Relaxed structures: P-3m1 SnSe2(0001) on Cmcm Ta3N5(001)

6 cells of SnSe2(0001) on 4 of Ta3N5(001), with [11-20] along [100]; the film is strained by +2.8% and +1.0% in the plane and −1.4% along its normal. The learned potential PET-MAD placed the film on the substrate, for up to three pairs of terminations. DFT then relaxed up to 6 Å on each side of the interface, with the rest of the substrate held and the rest of the film rigid, and the same atoms of each slab alone.

The interface (100 N, 48 Se, 24 Sn and 60 Ta atoms), relaxed in r2SCAN+rVV10:
232
Lattice="3.874 0 0 0 20.4808 0 0 0 61.44" pbc="T T F"
N 1.934 2.02 6.587
N 3.871 7.14 6.587
N 1.934 12.26 6.587
N 3.871 17.38 6.587
Ta 3.871 1.461 6.852
Ta 1.934 6.581 6.852
Ta 3.871 11.702 6.852
Ta 1.934 16.822 6.852
N 1.935 4.817 7.309
N 3.872 9.937 7.309
N 1.935 15.057 7.309
N 3.872 20.177 7.309
Ta 1.936 3.241 8.412
Ta 3.873 8.361 8.412
Ta 1.936 13.481 8.412
Ta 3.873 18.601 8.412
N 3.873 2.507 8.522
N 1.936 7.627 8.522
N 3.873 12.748 8.522
N 1.936 17.868 8.522
N 1.939 4.658 9.92
N 0.002 9.778 9.92
N 1.939 14.898 9.92
N 0.002 20.018 9.92
N 1.937 1.987 10.323
N 3.873 7.107 10.323
N 1.937 12.227 10.323
N 3.873 17.347 10.323
Ta 0.002 1.381 10.521
Ta 1.94 6.501 10.521
Ta 0.002 11.621 10.521
Ta 1.94 16.741 10.521
Ta 1.937 3.752 11.734
Ta 0 8.872 11.734
Ta 1.937 13.992 11.734
Ta 0 19.112 11.734
N 0 3.158 11.874
N 1.937 8.278 11.874
N 0 13.398 11.874
N 1.937 18.518 11.874
N 0 0.482 12.341
N 1.937 5.602 12.341
N 0 10.722 12.341
N 1.937 15.842 12.341
Ta 0 2.016 13.685
N 1.937 2.694 13.685
Ta 1.937 7.136 13.685
N 0 7.814 13.685
Ta 0 12.257 13.685
N 1.937 12.934 13.685
Ta 1.937 17.377 13.685
N 0 18.054 13.685
N 0 0.482 15.029
N 1.937 5.602 15.029
N 0 10.722 15.029
N 1.937 15.842 15.029
N 0 3.158 15.497
N 1.937 8.278 15.497
N 0 13.398 15.497
N 1.937 18.518 15.497
Ta 1.937 3.752 15.636
Ta 0 8.872 15.636
Ta 1.937 13.992 15.636
Ta 0 19.112 15.636
Ta 0 1.369 16.87
Ta 1.937 6.489 16.87
Ta 0 11.609 16.87
Ta 1.937 16.729 16.87
N 1.937 1.963 17.01
N 0 7.083 17.01
N 1.937 12.203 17.01
N 0 17.323 17.01
N 1.937 4.639 17.477
N 0 9.759 17.477
N 1.937 14.879 17.477
N 0 19.999 17.477
N 0 2.426 18.821
Ta 1.937 3.104 18.821
N 1.937 7.547 18.821
Ta 0 8.224 18.821
N 0 12.667 18.821
Ta 1.937 13.344 18.821
N 1.937 17.787 18.821
Ta 0 18.464 18.821
N 1.937 4.639 20.165
N 0 9.759 20.165
N 1.937 14.879 20.165
N 0 19.999 20.165
N 1.937 1.963 20.633
N 0 7.083 20.633
N 1.937 12.203 20.633
N 0 17.323 20.633
Ta 0 1.369 20.773
Ta 1.937 6.489 20.773
Ta 0 11.609 20.773
Ta 1.937 16.729 20.773
Ta 1.937 3.752 22.006
Ta 0 8.872 22.006
Ta 1.937 13.992 22.006
Ta 0 19.112 22.006
N 0 3.158 22.146
N 1.937 8.278 22.146
N 0 13.398 22.146
N 1.937 18.518 22.146
N 0 0.482 22.613
N 1.937 5.602 22.613
N 0 10.722 22.613
N 1.937 15.842 22.613
Ta 0 2.016 23.957
N 1.937 2.694 23.957
Ta 1.937 7.136 23.957
N 0 7.814 23.957
Ta 0 12.257 23.957
N 1.937 12.934 23.957
Ta 1.937 17.377 23.957
N 0 18.054 23.957
N 0 0.482 25.301
N 1.937 5.602 25.301
N 0 10.722 25.301
N 1.937 15.842 25.301
N 0 3.158 25.769
N 1.937 8.278 25.769
N 0 13.398 25.769
N 1.937 18.518 25.769
Ta 1.937 3.752 25.909
Ta 0 8.872 25.909
Ta 1.937 13.992 25.909
Ta 0 19.112 25.909
Ta 0.02 1.377 27.118
Ta 1.947 6.512 27.123
Ta 3.854 11.618 27.118
Ta 1.927 16.753 27.123
N 1.964 1.971 27.299
N 0.009 7.099 27.322
N 1.91 12.212 27.299
N 3.865 17.339 27.322
N 1.968 4.653 27.718
N 0.01 9.768 27.732
N 1.906 14.893 27.718
N 3.864 20.008 27.732
N 0.068 2.463 29.093
N 1.954 7.602 29.133
N 3.806 12.704 29.093
N 1.92 17.842 29.133
Ta 2.004 3.192 29.161
Ta 0.006 8.339 29.222
Ta 1.87 13.433 29.161
Ta 3.868 18.579 29.222
N 1.949 4.758 30.326
N 1.924 14.999 30.327
N 3.789 9.885 30.409
N 0.085 20.126 30.409
Ta 0.092 1.436 30.817
Ta 1.962 6.509 30.832
Ta 3.782 11.676 30.816
Ta 1.912 16.749 30.832
N 2.044 1.996 30.914
N 1.831 12.236 30.914
N 0.038 7.096 30.976
N 3.837 17.337 30.976
Se 1.01 9.019 33.433
Se 2.872 19.261 33.437
Se 0.654 2.114 33.507
Se 2.594 5.62 33.463
Se 3.226 12.352 33.507
Se 1.286 15.86 33.465
Sn 2.853 7.896 35.016
Sn 1.029 18.137 35.019
Sn 2.747 0.962 35.07
Sn 0.76 4.49 35.073
Sn 1.133 11.199 35.07
Sn 3.121 14.728 35.074
Se 2.693 3.329 36.56
Se 0.834 6.738 36.588
Se 3.006 10.127 36.638
Se 1.187 13.566 36.559
Se 3.048 16.976 36.589
Se 0.875 20.369 36.636
Se 0.971 2.188 39.59
Se 2.908 5.602 39.59
Se 0.971 9.015 39.59
Se 2.908 12.428 39.59
Se 0.971 15.842 39.59
Se 2.908 19.255 39.59
Sn 2.905 1.057 41.145
Sn 0.968 4.471 41.145
Sn 2.905 7.884 41.145
Sn 0.968 11.298 41.145
Sn 2.905 14.711 41.145
Sn 0.968 18.125 41.145
Se 2.906 3.335 42.697
Se 0.969 6.748 42.697
Se 2.906 10.162 42.697
Se 0.969 13.575 42.697
Se 2.906 16.989 42.697
Se 0.969 20.402 42.697
Se 0.971 2.188 45.723
Se 2.908 5.602 45.723
Se 0.971 9.015 45.723
Se 2.908 12.428 45.723
Se 0.971 15.842 45.723
Se 2.908 19.255 45.723
Sn 2.905 1.057 47.278
Sn 0.968 4.471 47.278
Sn 2.905 7.884 47.278
Sn 0.968 11.298 47.278
Sn 2.905 14.711 47.278
Sn 0.968 18.125 47.278
Se 2.906 3.335 48.829
Se 0.969 6.748 48.829
Se 2.906 10.162 48.829
Se 0.969 13.575 48.829
Se 2.906 16.989 48.829
Se 0.969 20.402 48.829
Se 0.974 2.196 51.811
Se 2.911 5.61 51.811
Se 0.974 9.023 51.811
Se 2.911 12.437 51.811
Se 0.974 15.85 51.811
Se 2.911 19.264 51.811
Sn 2.91 1.064 53.362
Sn 0.974 4.478 53.362
Sn 2.91 7.891 53.362
Sn 0.974 11.305 53.362
Sn 2.91 14.718 53.362
Sn 0.974 18.132 53.362
Se 2.91 3.344 54.904
Se 0.973 6.757 54.904
Se 2.91 10.171 54.904
Se 0.973 13.584 54.904
Se 2.91 16.997 54.904
Se 0.973 20.411 54.904

The strained slab of P-3m1 SnSe2(0001) alone (48 Se and 24 Sn atoms), relaxed in r2SCAN+rVV10:
72
Lattice="3.874 0 0 0 20.4808 0 0 0 34.56" pbc="T T F"
Se 0.974 2.203 6.587
Se 2.911 5.617 6.587
Se 0.974 9.03 6.587
Se 2.911 12.444 6.587
Se 0.974 15.857 6.587
Se 2.911 19.271 6.587
Sn 2.912 1.067 8.13
Sn 0.975 4.481 8.13
Sn 2.912 7.895 8.13
Sn 0.975 11.307 8.13
Sn 2.912 14.721 8.13
Sn 0.975 18.135 8.13
Se 2.91 3.348 9.68
Se 0.973 6.761 9.68
Se 2.91 10.175 9.68
Se 0.973 13.588 9.68
Se 2.91 17.002 9.68
Se 0.973 20.415 9.68
Se 0.967 2.21 12.66
Se 2.903 5.623 12.66
Se 0.967 9.037 12.66
Se 2.903 12.45 12.66
Se 0.967 15.863 12.66
Se 2.903 19.277 12.66
Sn 2.901 1.079 14.215
Sn 0.964 4.492 14.215
Sn 2.901 7.906 14.215
Sn 0.964 11.319 14.215
Sn 2.901 14.733 14.215
Sn 0.964 18.146 14.215
Se 2.902 3.357 15.766
Se 0.965 6.77 15.766
Se 2.902 10.184 15.766
Se 0.965 13.597 15.766
Se 2.902 17.01 15.766
Se 0.965 20.424 15.766
Se 0.967 2.21 18.793
Se 2.903 5.623 18.793
Se 0.967 9.037 18.793
Se 2.903 12.45 18.793
Se 0.967 15.863 18.793
Se 2.903 19.277 18.793
Sn 2.901 1.079 20.347
Sn 0.964 4.492 20.347
Sn 2.901 7.906 20.347
Sn 0.964 11.319 20.347
Sn 2.901 14.733 20.347
Sn 0.964 18.146 20.347
Se 2.902 3.357 21.899
Se 0.965 6.77 21.899
Se 2.902 10.184 21.899
Se 0.965 13.597 21.899
Se 2.902 17.01 21.899
Se 0.965 20.424 21.899
Se 0.97 2.218 24.881
Se 2.907 5.631 24.881
Se 0.97 9.045 24.881
Se 2.907 12.458 24.881
Se 0.97 15.872 24.881
Se 2.907 19.285 24.881
Sn 2.906 1.086 26.432
Sn 0.969 4.499 26.432
Sn 2.906 7.913 26.432
Sn 0.969 11.326 26.432
Sn 2.906 14.74 26.432
Sn 0.969 18.153 26.432
Se 2.906 3.365 27.974
Se 0.969 6.779 27.974
Se 2.906 10.192 27.974
Se 0.969 13.606 27.974
Se 2.906 17.019 27.974
Se 0.969 20.433 27.974
